Relaxed structures: P63/mmc PtSn(10-11) on Ibam Ba2ZnAs2(010)

5 cells of PtSn(10-11) on 3 of Ba2ZnAs2(010), with [2-1-1-3] along [100]; the film is strained by +1.8% and −1.5% in the plane and +0.1% along its normal. The learned potential PET-MAD placed the film on the substrate, for up to three pairs of terminations. DFT then relaxed up to 6 Å on each side of the interface, with the rest of the substrate held and the rest of the film rigid, and the same atoms of each slab alone.

The interface (48 As, 48 Ba, 40 Pt, 40 Sn and 24 Zn atoms), relaxed in r2SCAN+rVV10:
200
Lattice="0 6.8807 0 -19.6289 0 0 0 0 50.4" pbc="T T F"
Ba -16.357 1.462 7.166
Ba -9.814 1.462 7.166
Ba -3.271 1.462 7.166
Ba -13.088 5.43 7.164
Ba -6.545 5.43 7.164
Ba -0.002 5.43 7.164
As -13.086 2.061 7.615
As -6.543 2.061 7.615
As 0 2.061 7.615
As -16.361 4.833 7.614
As -9.819 4.833 7.614
As -3.276 4.833 7.614
Zn -17.99 3.448 9.06
Zn -14.721 3.45 9.061
Zn -11.447 3.448 9.06
Zn -8.178 3.45 9.061
Zn -4.904 3.448 9.06
Zn -1.635 3.45 9.061
As -16.357 2.05 10.446
As -9.814 2.05 10.446
As -3.271 2.05 10.446
As -13.086 4.838 10.447
As -6.543 4.838 10.447
As 0 4.838 10.447
Ba -13.086 1.338 10.903
Ba -6.543 1.338 10.903
Ba 0 1.338 10.903
Ba -16.358 5.554 10.905
Ba -9.816 5.554 10.905
Ba -3.273 5.554 10.905
Ba -16.357 2.097 13.849
Ba -9.814 2.097 13.849
Ba -3.272 2.097 13.849
Ba -13.086 4.784 13.849
Ba -6.543 4.784 13.849
Ba 0 4.784 13.849
As -13.086 1.385 14.272
As -6.543 1.385 14.272
As 0 1.385 14.272
As -16.357 5.495 14.272
As -9.814 5.495 14.272
As -3.272 5.495 14.272
Zn -17.993 0 15.718
Zn -14.722 0 15.718
Zn -11.45 0 15.718
Zn -8.179 0 15.718
Zn -4.907 0 15.718
Zn -1.636 0 15.718
As -16.357 1.385 17.163
As -9.814 1.385 17.163
As -3.272 1.385 17.163
As -13.086 5.495 17.163
As -6.543 5.495 17.163
As 0 5.495 17.163
Ba -13.086 2.097 17.587
Ba -6.543 2.097 17.587
Ba 0 2.097 17.587
Ba -16.357 4.784 17.587
Ba -9.814 4.784 17.587
Ba -3.272 4.784 17.587
Ba -16.357 1.343 20.567
Ba -9.814 1.343 20.567
Ba -3.272 1.343 20.567
Ba -13.086 5.537 20.567
Ba -6.543 5.537 20.567
Ba 0 5.537 20.567
As -13.086 2.055 20.991
As -6.543 2.055 20.991
As 0 2.055 20.991
As -16.357 4.826 20.991
As -9.814 4.826 20.991
As -3.272 4.826 20.991
Zn -17.993 3.44 22.436
Zn -14.722 3.44 22.436
Zn -11.45 3.44 22.436
Zn -8.179 3.44 22.436
Zn -4.907 3.44 22.436
Zn -1.636 3.44 22.436
As -16.357 2.055 23.881
As -9.814 2.055 23.881
As -3.272 2.055 23.881
As -13.086 4.826 23.881
As -6.543 4.826 23.881
As 0 4.826 23.881
Ba -13.086 1.343 24.305
Ba -6.543 1.343 24.305
Ba 0 1.343 24.305
Ba -16.357 5.537 24.305
Ba -9.814 5.537 24.305
Ba -3.272 5.537 24.305
Ba -6.624 4.652 27.214
Ba -13.103 4.764 27.234
Ba -9.877 1.891 27.276
Ba -16.289 2.095 27.257
Ba -3.225 2.218 27.295
Ba -19.556 4.844 27.286
As -3.147 5.676 27.614
As -6.681 1.271 27.703
As -13.03 1.355 27.657
As -19.496 1.479 27.716
As -9.924 5.304 27.732
As -16.292 5.473 27.711
Zn -4.941 6.837 28.896
Zn -14.647 0.061 29.115
Zn -1.52 0.181 29.113
Zn -17.894 0.068 29.187
Zn -8.257 6.64 29.211
Zn -11.495 6.687 29.285
As -6.485 5.206 30.326
As -3.205 1.625 30.48
As -19.606 5.571 30.523
As -16.197 1.314 30.608
As -9.875 0.917 30.807
Ba -9.499 4.152 30.877
Ba -16.467 4.654 30.936
Ba -12.934 2.227 30.994
Ba -3.293 5.141 30.983
As -13.214 5.592 30.952
Ba -6.348 1.704 31.1
Ba -19.562 2.119 31.208
Pt -11.192 6.172 32.459
Pt -14.807 0.178 32.583
Pt -3.132 2.734 32.749
Pt -6.988 4.643 32.726
Sn -19.584 5.729 33.314
Sn -11.661 3.874 33.912
Pt -10.306 1.388 33.992
Sn -7.764 2.446 34.049
Sn -3.922 0.623 34.07
Pt -14.067 2.632 34.129
Pt -17.964 3.781 34.137
Sn -15.52 4.963 34.118
Pt -6.511 6.879 34.142
Pt -18.985 1.172 34.198
Sn -16.441 1.51 34.192
Pt -2.477 5.233 34.168
Sn -8.983 5.859 34.234
Sn -12.804 0.258 34.396
Sn -4.963 4.287 34.377
Sn -1.116 3.025 34.487
Pt -1.725 0.559 35.632
Pt -9.621 3.477 35.632
Pt -17.455 6.118 35.592
Pt -5.614 2.008 35.718
Pt -13.442 4.761 35.745
Sn -10.255 1.105 36.778
Sn -14.187 2.435 36.889
Sn -18.083 3.821 36.875
Sn -2.398 5.177 36.919
Sn -6.34 6.558 36.876
Pt -8.869 5.649 37.044
Pt -12.778 0.111 37.116
Pt -16.682 1.437 37.055
Pt -0.982 2.788 37.148
Pt -4.931 4.218 37.124
Sn -19.211 0.434 37.33
Sn -3.486 1.807 37.35
Sn -7.488 3.238 37.343
Sn -15.34 5.957 37.331
Sn -11.348 4.625 37.399
Pt -8.137 0.859 38.602
Pt -12.063 2.235 38.602
Pt -15.988 3.611 38.602
Pt -0.285 4.987 38.602
Pt -4.211 6.363 38.602
Sn -16.661 1.29 39.866
Sn -0.958 2.666 39.866
Sn -4.884 4.043 39.866
Sn -8.809 5.419 39.866
Sn -12.735 6.795 39.866
Pt -19.189 0.292 40.066
Pt -3.486 1.668 40.066
Pt -7.412 3.044 40.066
Pt -11.337 4.42 40.066
Pt -15.263 5.797 40.066
Sn -6.019 0.651 40.318
Sn -9.945 2.027 40.318
Sn -13.87 3.404 40.318
Sn -17.796 4.78 40.318
Sn -2.093 6.156 40.318
Pt -14.569 1.04 41.638
Pt -18.495 2.417 41.638
Pt -2.792 3.793 41.638
Pt -6.717 5.169 41.638
Pt -10.643 6.545 41.638
Sn -19.152 0.102 42.849
Sn -3.449 1.478 42.849
Sn -7.375 2.854 42.849
Sn -11.301 4.23 42.849
Sn -15.227 5.606 42.849
Pt -5.942 0.624 42.961
Pt -9.868 2 42.961
Pt -13.794 3.377 42.961
Pt -17.72 4.753 42.961
Pt -2.017 6.129 42.961
Sn -12.391 1.009 43.27
Sn -16.317 2.385 43.27
Sn -0.614 3.761 43.27
Sn -4.539 5.137 43.27
Sn -8.465 6.513 43.27

The strained slab of P63/mmc PtSn(10-11) alone (40 Pt and 40 Sn atoms), relaxed in r2SCAN+rVV10:
80
Lattice="0 6.8807 0 -19.6289 0 0 0 0 24" pbc="T T F"
Pt -14.998 0.291 6.862
Pt -18.924 1.667 6.862
Pt -3.221 3.044 6.862
Pt -7.147 4.42 6.862
Pt -11.073 5.796 6.862
Sn -3.879 0.733 7.736
Sn -7.805 2.109 7.736
Sn -11.731 3.485 7.736
Sn -15.656 4.862 7.736
Sn -19.582 6.238 7.736
Pt -10.318 1.206 8.095
Pt -14.243 2.582 8.095
Pt -18.169 3.958 8.095
Pt -2.466 5.334 8.095
Pt -6.392 6.71 8.095
Sn -12.835 0.21 8.281
Sn -16.761 1.586 8.281
Sn -1.058 2.962 8.281
Sn -4.984 4.338 8.281
Sn -8.909 5.714 8.281
Pt -1.729 0.611 9.552
Pt -5.655 1.988 9.552
Pt -9.581 3.364 9.552
Pt -13.507 4.74 9.552
Pt -17.432 6.116 9.552
Sn -10.266 1.053 10.788
Sn -14.191 2.429 10.788
Sn -18.117 3.805 10.788
Sn -2.414 5.181 10.788
Sn -6.34 6.557 10.788
Pt -12.792 0.071 11.001
Pt -16.718 1.447 11.001
Pt -1.014 2.823 11.001
Pt -4.94 4.199 11.001
Pt -8.866 5.575 11.001
Sn -19.237 0.447 11.227
Sn -3.534 1.823 11.227
Sn -7.46 3.199 11.227
Sn -11.385 4.575 11.227
Sn -15.311 5.951 11.227
Pt -8.148 0.863 12.493
Pt -12.074 2.239 12.493
Pt -16 3.615 12.493
Pt -0.297 4.992 12.493
Pt -4.223 6.368 12.493
Sn -16.672 1.295 13.756
Sn -0.969 2.671 13.756
Sn -4.895 4.047 13.756
Sn -8.821 5.423 13.756
Sn -12.747 6.799 13.756
Pt -19.2 0.297 13.956
Pt -3.497 1.673 13.956
Pt -7.423 3.049 13.956
Pt -11.349 4.425 13.956
Pt -15.274 5.801 13.956
Sn -6.03 0.656 14.209
Sn -9.956 2.032 14.209
Sn -13.882 3.408 14.209
Sn -17.808 4.784 14.209
Sn -2.104 6.16 14.209
Pt -14.58 1.045 15.529
Pt -18.506 2.421 15.529
Pt -2.803 3.797 15.529
Pt -6.729 5.173 15.529
Pt -10.655 6.55 15.529
Sn -19.164 0.106 16.74
Sn -3.461 1.482 16.74
Sn -7.386 2.859 16.74
Sn -11.312 4.235 16.74
Sn -15.238 5.611 16.74
Pt -5.954 0.629 16.851
Pt -9.88 2.005 16.851
Pt -13.805 3.381 16.851
Pt -17.731 4.757 16.851
Pt -2.028 6.133 16.851
Sn -12.402 1.013 17.16
Sn -16.328 2.389 17.16
Sn -0.625 3.765 17.16
Sn -4.551 5.141 17.16
Sn -8.476 6.518 17.16

The interface (48 As, 48 Ba, 40 Pt, 40 Sn and 24 Zn atoms), relaxed in r2SCAN+rVV10:
200
Lattice="0 6.8807 0 -19.6289 0 0 0 0 50.4" pbc="T T F"
Ba -16.357 1.462 6.856
Ba -9.814 1.462 6.856
Ba -3.271 1.462 6.856
Ba -13.088 5.43 6.854
Ba -6.545 5.43 6.854
Ba -0.002 5.43 6.854
As -13.086 2.061 7.305
As -6.543 2.061 7.305
As 0 2.061 7.305
As -16.361 4.833 7.305
As -9.819 4.833 7.305
As -3.276 4.833 7.305
Zn -17.99 3.448 8.75
Zn -14.721 3.45 8.751
Zn -11.447 3.448 8.75
Zn -8.178 3.45 8.751
Zn -4.904 3.448 8.75
Zn -1.635 3.45 8.751
As -16.357 2.05 10.136
As -9.814 2.05 10.136
As -3.271 2.05 10.136
As -13.086 4.838 10.137
As -6.543 4.838 10.137
As 0 4.838 10.137
Ba -13.086 1.338 10.593
Ba -6.543 1.338 10.593
Ba 0 1.338 10.593
Ba -16.358 5.554 10.595
Ba -9.816 5.554 10.595
Ba -3.273 5.554 10.595
Ba -16.357 2.097 13.539
Ba -9.814 2.097 13.539
Ba -3.272 2.097 13.539
Ba -13.086 4.784 13.539
Ba -6.543 4.784 13.539
Ba 0 4.784 13.539
As -13.086 1.385 13.963
As -6.543 1.385 13.963
As 0 1.385 13.963
As -16.357 5.495 13.963
As -9.814 5.495 13.963
As -3.272 5.495 13.963
Zn -17.993 0 15.408
Zn -14.722 0 15.408
Zn -11.45 0 15.408
Zn -8.179 0 15.408
Zn -4.907 0 15.408
Zn -1.636 0 15.408
As -16.357 1.385 16.854
As -9.814 1.385 16.854
As -3.272 1.385 16.854
As -13.086 5.495 16.854
As -6.543 5.495 16.854
As 0 5.495 16.854
Ba -13.086 2.097 17.277
Ba -6.543 2.097 17.277
Ba 0 2.097 17.277
Ba -16.357 4.784 17.277
Ba -9.814 4.784 17.277
Ba -3.272 4.784 17.277
Ba -16.357 1.343 20.258
Ba -9.814 1.343 20.258
Ba -3.272 1.343 20.258
Ba -13.086 5.537 20.258
Ba -6.543 5.537 20.258
Ba 0 5.537 20.258
As -13.086 2.055 20.681
As -6.543 2.055 20.681
As 0 2.055 20.681
As -16.357 4.826 20.681
As -9.814 4.826 20.681
As -3.272 4.826 20.681
Zn -17.993 3.44 22.126
Zn -14.722 3.44 22.126
Zn -11.45 3.44 22.126
Zn -8.179 3.44 22.126
Zn -4.907 3.44 22.126
Zn -1.636 3.44 22.126
As -16.357 2.055 23.572
As -9.814 2.055 23.572
As -3.272 2.055 23.572
As -13.086 4.826 23.572
As -6.543 4.826 23.572
As 0 4.826 23.572
Ba -13.086 1.343 23.995
Ba -6.543 1.343 23.995
Ba 0 1.343 23.995
Ba -16.357 5.537 23.995
Ba -9.814 5.537 23.995
Ba -3.272 5.537 23.995
Ba -16.336 2.091 26.935
Ba -3.304 2.063 26.922
Ba -0.02 4.741 26.914
Ba -13.048 4.775 26.984
Ba -6.581 4.856 27.019
Ba -9.808 2.031 27.058
As -0.053 1.377 27.34
As -16.361 5.461 27.306
As -3.287 5.479 27.347
As -13.069 1.347 27.382
As -6.551 1.374 27.419
As -9.794 5.487 27.478
Zn -18.013 6.877 28.686
Zn -14.732 6.833 28.801
Zn -1.644 6.863 28.795
Zn -4.869 6.857 28.887
Zn -11.471 6.849 28.952
Zn -8.204 0.004 29.058
As -16.413 1.303 30.171
As -0.006 5.464 30.176
As -3.209 1.284 30.33
As -13.15 5.497 30.331
As -6.474 5.603 30.444
As -9.854 1.271 30.532
Ba -6.357 2.224 30.579
Ba -3.204 4.635 30.569
Ba -16.508 4.838 30.585
Ba -19.523 1.967 30.717
Ba -13.236 2.075 30.665
Ba -9.925 4.732 30.791
Sn -3.645 0.33 33.032
Sn -19.422 5.646 33.05
Pt -6.223 6.157 32.957
Sn -16.573 1.036 33.249
Pt -10.195 0.495 33.265
Sn -7.719 1.529 33.394
Sn -11.533 2.968 33.419
Sn -12.677 6.31 33.355
Pt -17.996 3.31 33.474
Sn -15.396 4.075 33.529
Pt -2.353 4.818 33.545
Pt -13.999 1.73 33.717
Sn -4.83 3.893 33.706
Sn -0.929 2.638 33.841
Sn -8.615 5.224 33.828
Pt -17.252 5.715 34.735
Pt -1.492 0.213 34.759
Pt -5.387 1.447 34.758
Pt -9.38 2.815 34.96
Pt -13.296 4.179 35.057
Sn -10.095 0.443 36.048
Sn -6.108 6.023 35.993
Sn -17.902 3.36 36.174
Sn -2.195 4.742 36.221
Sn -13.993 1.882 36.338
Pt -16.547 0.924 36.357
Pt -4.723 3.635 36.391
Pt -12.623 6.393 36.409
Pt -0.798 2.274 36.464
Pt -8.584 4.983 36.459
Sn -3.329 1.26 36.606
Sn -7.208 2.585 36.621
Sn -15.197 5.433 36.618
Sn -19.05 6.778 36.578
Sn -11.148 4.021 36.676
Pt -7.957 0.296 37.875
Pt -11.847 1.637 37.929
Pt -15.84 3.047 37.938
Pt -0.102 4.446 37.917
Pt -4.06 5.814 37.886
Sn -16.492 0.716 39.152
Sn -0.789 2.092 39.152
Sn -4.715 3.468 39.152
Sn -8.641 4.845 39.152
Sn -12.566 6.221 39.152
Pt -3.314 1.099 39.369
Pt -7.239 2.475 39.369
Pt -11.165 3.852 39.369
Pt -15.091 5.228 39.369
Pt -19.017 6.604 39.369
Sn -5.839 0.108 39.603
Sn -9.765 1.484 39.603
Sn -13.691 2.86 39.603
Sn -17.616 4.236 39.603
Sn -1.913 5.612 39.603
Pt -14.37 0.53 40.847
Pt -18.296 1.907 40.847
Pt -2.593 3.283 40.847
Pt -6.519 4.659 40.847
Pt -10.445 6.035 40.847
Sn -3.284 0.949 42.111
Sn -7.21 2.325 42.111
Sn -11.136 3.701 42.111
Sn -15.062 5.077 42.111
Sn -18.988 6.454 42.111
Pt -9.736 1.34 42.296
Pt -13.662 2.717 42.296
Pt -17.588 4.093 42.296
Pt -1.885 5.469 42.296
Pt -5.81 6.845 42.296
Sn -12.238 0.436 42.682
Sn -16.164 1.812 42.682
Sn -0.461 3.189 42.682
Sn -4.387 4.565 42.682
Sn -8.312 5.941 42.682
Pt -1.118 0.874 43.547
Pt -5.043 2.25 43.547
Pt -8.969 3.626 43.547
Pt -12.895 5.002 43.547
Pt -16.821 6.378 43.547

The strained slab of P63/mmc PtSn(10-11) alone (40 Pt and 40 Sn atoms), relaxed in r2SCAN+rVV10:
80
Lattice="0 6.8807 0 -19.6289 0 0 0 0 24" pbc="T T F"
Sn -3.677 0.176 6.83
Sn -7.603 1.551 6.831
Sn -11.528 2.929 6.829
Sn -15.454 4.304 6.831
Sn -19.38 5.68 6.83
Pt -10.14 0.57 7.164
Pt -14.065 1.946 7.164
Pt -17.991 3.322 7.164
Pt -2.288 4.698 7.165
Pt -6.214 6.074 7.164
Sn -16.572 1.079 7.252
Sn -0.869 2.455 7.252
Sn -4.795 3.831 7.252
Sn -8.721 5.207 7.252
Sn -12.646 6.583 7.252
Pt -1.506 0.122 8.483
Pt -5.431 1.498 8.483
Pt -9.357 2.874 8.483
Pt -13.283 4.251 8.483
Pt -17.209 5.627 8.483
Sn -10.057 0.533 9.8
Sn -13.983 1.909 9.801
Sn -17.909 3.285 9.801
Sn -2.205 4.662 9.801
Sn -6.131 6.038 9.801
Pt -16.513 0.886 10.023
Pt -0.81 2.262 10.023
Pt -4.736 3.638 10.023
Pt -8.661 5.014 10.023
Pt -12.587 6.39 10.023
Sn -3.337 1.264 10.237
Sn -7.263 2.64 10.237
Sn -11.188 4.016 10.237
Sn -15.114 5.393 10.237
Sn -19.04 6.769 10.237
Pt -7.953 0.303 11.521
Pt -11.879 1.679 11.521
Pt -15.804 3.055 11.521
Pt -0.101 4.431 11.521
Pt -4.027 5.808 11.521
Sn -16.484 0.729 12.767
Sn -0.781 2.105 12.767
Sn -4.707 3.481 12.767
Sn -8.632 4.857 12.767
Sn -12.558 6.233 12.767
Pt -3.305 1.112 12.983
Pt -7.231 2.488 12.983
Pt -11.157 3.864 12.983
Pt -15.083 5.24 12.983
Pt -19.008 6.616 12.983
Sn -5.831 0.12 13.217
Sn -9.757 1.497 13.217
Sn -13.682 2.873 13.217
Sn -17.608 4.249 13.217
Sn -1.905 5.625 13.217
Pt -14.362 0.543 14.461
Pt -18.288 1.919 14.461
Pt -2.585 3.295 14.461
Pt -6.511 4.671 14.461
Pt -10.436 6.048 14.461
Sn -3.276 0.961 15.725
Sn -7.202 2.338 15.725
Sn -11.128 3.714 15.725
Sn -15.053 5.09 15.725
Sn -18.979 6.466 15.725
Pt -9.728 1.353 15.91
Pt -13.653 2.729 15.91
Pt -17.579 4.105 15.91
Pt -1.876 5.481 15.91
Pt -5.802 6.858 15.91
Sn -12.23 0.449 16.297
Sn -16.156 1.825 16.297
Sn -0.453 3.201 16.297
Sn -4.378 4.577 16.297
Sn -8.304 5.954 16.297
Pt -1.109 0.886 17.161
Pt -5.035 2.262 17.161
Pt -8.961 3.639 17.161
Pt -12.887 5.015 17.161
Pt -16.812 6.391 17.161
